Relaxed surfaces of Ag6MgF12 (R-3)

Miller indices refer to the conventional cell with roughly a = 10.1 Å, c = 9.2 Å. A slab's termination, or an adsorbate's site, needn't be the most stable one. Unless it was free, the lattice is the bulk crystal's, which may come from another functional.

A (11-20) slab (18 Ag, 36 F and 3 Mg atoms, net moment 8 μB), relaxed in r2SCAN:
57
Lattice="6.5747 0 0 -2.3911 8.0632 0 0 0 29.1415" pbc="T T F"
F -0.781 4.438 7.66
F 3.265 3.002 7.751
Ag 3.879 4.957 7.931
F 4.282 6.937 7.946
Ag 0.869 3.135 8.295
F 5.885 1.556 8.489
F 1.919 5.203 8.472
Ag 3.845 1.221 8.764
F 1.797 0.886 9.029
Mg 0.12 0.003 9.536
F 2.353 7.707 9.918
Ag 0.727 6.134 10.138
F -0.228 4.046 10.504
F -1.607 6.504 10.567
F 3.452 2.421 10.941
Ag 4.308 4.446 11.097
F 0.108 1.02 11.236
Ag 1.045 2.901 11.813
F 2.286 4.818 11.794
F 0.729 7.339 12.206
Ag 4.363 1.041 12.337
F 5.293 2.826 12.999
Ag -1.281 7.575 13.012
F 1.967 1.592 13.315
F 4.79 5.489 13.335
F 3.144 7.8 13.581
Ag 2.211 5.753 13.787
F 0.726 4.228 14.099
Mg -1.196 4.032 14.571
F 3.458 3.835 15.043
Ag 1.973 2.31 15.355
F 1.04 0.263 15.56
F -0.606 2.574 15.807
F 2.217 6.472 15.826
Ag 5.464 0.488 16.13
F -1.109 5.237 16.142
Ag -0.179 7.022 16.804
F 3.455 0.725 16.936
F 1.898 3.246 17.347
Ag 3.139 5.162 17.329
F 4.075 7.044 17.906
Ag -0.125 3.617 18.045
F 0.731 5.642 18.2
F 5.791 1.559 18.574
F 4.411 4.017 18.637
Ag 3.457 1.929 19.004
F 1.83 0.356 19.223
Mg 4.064 8.06 19.606
F 2.387 7.177 20.113
Ag 0.338 6.842 20.377
F 2.264 2.86 20.669
F -1.701 6.507 20.653
Ag 3.315 4.928 20.847
F -0.098 1.127 21.195
Ag 0.305 3.106 21.21
F 0.919 5.061 21.39
F 4.965 3.626 21.481

A (21-31) slab (24 Ag, 48 F and 4 Mg atoms, net moment 16 μB), relaxed in r2SCAN:
76
Lattice="6.5747 0 0 2.9881 13.1083 0 0 0 26.0559" pbc="T T F"
F 0.208 0.14 7.409
F 6.01 11.498 7.448
F 3.466 1.761 7.562
F 6.048 7.403 7.816
F 6.333 3.579 7.871
Ag 3.921 11.399 8.038
Ag 7.38 5.588 8.247
F 2.352 7.235 8.236
F 4.395 9.382 8.274
Ag 7.04 9.366 8.254
Ag 7.278 13.01 8.27
Ag 4.25 3.529 8.427
Ag 0.992 1.87 8.522
Mg 4.229 7.454 8.572
F 8.422 11.163 8.655
F 4.593 5.543 8.916
F 2.199 3.796 9.048
F 2.087 0.189 9.444
F 5.287 1.269 9.537
F 4.264 7.74 10.463
F 7.567 9.146 10.576
F 7.305 5.762 10.672
F 4.019 11.012 10.911
F 4.745 3.587 10.983
F 0.701 2.197 11.091
Ag 2.22 3.718 11.363
Ag 1.924 7.381 11.427
Mg 5.375 1.755 11.461
Ag 5.274 5.656 11.457
Ag 8.485 10.98 11.467
Ag 4.905 13.015 11.512
Ag 5.181 9.323 11.676
F 3.462 1.362 11.85
F 8.977 13.017 11.935
F 3.122 5.705 12.055
F 6.519 11.07 12.365
F 6.079 7.495 12.515
F 2.836 8.853 12.65
F 5.531 2.129 13.406
F 2.289 3.487 13.541
F 4.837 13.021 13.69
F 5.246 5.277 14.001
F 8.953 11.074 14.121
F 4.906 9.62 14.206
Ag 3.186 1.66 14.38
Ag 6.45 11.075 14.544
Ag 6.457 0.002 14.589
Ag 6.443 3.601 14.629
Ag 3.093 5.326 14.599
Mg 2.992 9.227 14.595
Ag 6.147 7.264 14.693
F 7.666 8.785 14.965
F 3.622 7.396 15.073
F 7.336 13.078 15.145
F 7.637 5.22 15.384
F 0.801 1.837 15.48
F 4.104 3.243 15.592
F 3.081 9.713 16.519
F 6.281 10.793 16.612
F 6.168 7.186 17.007
F 3.775 5.439 17.14
F 9.508 12.927 17.401
Mg 4.138 3.528 17.484
Ag 7.375 9.112 17.534
Ag 4.117 7.453 17.629
Ag 1.327 1.616 17.801
F 3.972 1.6 17.782
F 6.015 3.747 17.82
Ag 7.562 5.394 17.809
Ag 4.077 11.08 17.786
Ag 7.434 12.691 18.018
F 2.32 3.58 18.239
F 2.034 7.403 18.185
F 4.902 9.222 18.494
F 8.16 10.842 18.647
F 5.345 12.593 18.608

A (10-11) slab (12 Ag, 24 F and 2 Mg atoms, net moment 8 μB), relaxed in r2SCAN with the first 14 atoms held:
38
Lattice="6.5747 0 0 -1.1955 6.4651 0 0 0 26.1156" pbc="T T F"
Ag -0.159 5.251 10.794
F 6.051 0.945 10.981
Ag 4.049 0.587 11.722
F 3.147 3.004 11.802
F 1.936 0.282 12.247
Ag 0.784 2.104 12.432
F -0.171 4.077 12.612
F 4.952 1.668 13.503
Ag 3.997 3.641 13.684
F 2.845 5.464 13.868
F 1.633 2.741 14.314
Ag 0.731 5.159 14.394
F 5.305 4.801 15.134
Ag 4.94 0.495 15.321
F -0.324 2.989 7.244
Ag 5.135 4.767 7.507
F 5.363 0.259 7.781
F 2.736 4.37 8.039
Ag 2.162 6.39 8.338
F 0.116 6.202 8.811
Ag -0.309 1.844 8.967
F 3.498 1.817 9.241
F 4.874 4.069 9.831
Mg 2.957 3.573 9.9
F 1.036 3.066 10.062
F 2.364 5.336 10.543
F 2.416 0.41 15.573
F 3.744 2.679 16.054
Mg 1.824 2.173 16.215
F -0.094 1.677 16.284
F 1.282 3.929 16.874
Ag 5.089 3.902 17.148
F 3.469 6.009 17.304
Ag 1.423 5.82 17.778
F 2.045 1.376 18.077
F -0.582 5.486 18.334
Ag 6.22 0.978 18.609
F 5.104 2.756 18.872

A (3-1-21) slab (24 Ag, 48 F and 4 Mg atoms, net moment 13.2 μB), relaxed in r2SCAN:
76
Lattice="6.5747 0 0 -2.9881 13.1083 0 0 0 27.0026" pbc="T T F"
F 0.927 5.044 7.419
Ag 2.899 4.619 7.625
F 0.515 2.317 7.689
F 4.823 4.013 7.91
F 0.037 8.078 8.183
F 3.336 1.125 8.523
Ag 1.248 0.679 8.605
Mg -0.007 3.932 8.728
Ag 2.036 8.414 8.731
F 3.101 6.334 9.111
F 3.091 12.824 9.11
F 4.004 9.051 9.261
F -0.976 12.022 9.398
Ag 1.121 12.29 9.364
F 1.681 3.605 9.752
Ag -1.115 7.461 9.773
Ag 3.615 2.754 10.023
F -0.245 5.491 9.981
F 5.763 2.767 10.186
F 1.675 10.378 10.181
Ag 4.109 10.731 10.617
Ag 2.187 5.833 10.983
F 1.266 7.771 11.021
F 4.317 0.666 11.285
F -0.76 9.468 11.422
F 3.581 4.209 11.645
F 4.517 6.839 11.61
Ag -0.14 1.22 11.699
Mg 1.098 9.511 11.964
F -2.279 12.236 12.18
F 1.892 1.782 12.313
Ag -1.019 4.863 12.252
F 3.019 9.569 12.416
F 1.12 5.237 12.734
Ag 3.152 0.091 12.941
F 1.018 11.246 12.945
Ag 4.578 8.282 13.24
F -0.57 3.028 13.318
F 0.57 8.664 13.685
Ag 1.997 3.41 13.763
F 5.557 0.446 14.058
Ag 3.423 11.601 14.061
F -1.12 6.455 14.269
F 3.555 2.123 14.586
F -1.892 9.909 14.689
Ag 1.019 6.829 14.75
F -0.709 12.564 14.823
Mg 5.476 2.181 15.038
Ag 0.14 10.472 15.303
F 2.057 4.853 15.392
F 2.994 7.483 15.358
F 0.76 2.224 15.58
F 2.257 11.026 15.718
F 5.309 3.921 15.982
Ag 4.388 5.859 16.02
Ag 2.466 0.961 16.386
F 4.9 1.314 16.822
F 0.812 8.925 16.816
F 0.245 6.201 17.022
Ag 2.96 8.938 16.98
Ag 1.115 4.231 17.229
F -1.681 8.087 17.25
Ag 2.466 12.51 17.638
F -2.012 12.778 17.605
F 2.57 2.641 17.741
F 3.473 5.358 17.891
F 0.495 11.976 17.892
Ag 4.539 3.277 18.272
Mg 0.007 7.76 18.275
Ag -1.248 11.012 18.397
F 3.238 10.566 18.48
F -0.037 3.613 18.819
F 1.752 7.679 19.093
F -0.515 9.375 19.313
Ag 3.676 7.072 19.378
F -0.927 6.647 19.583
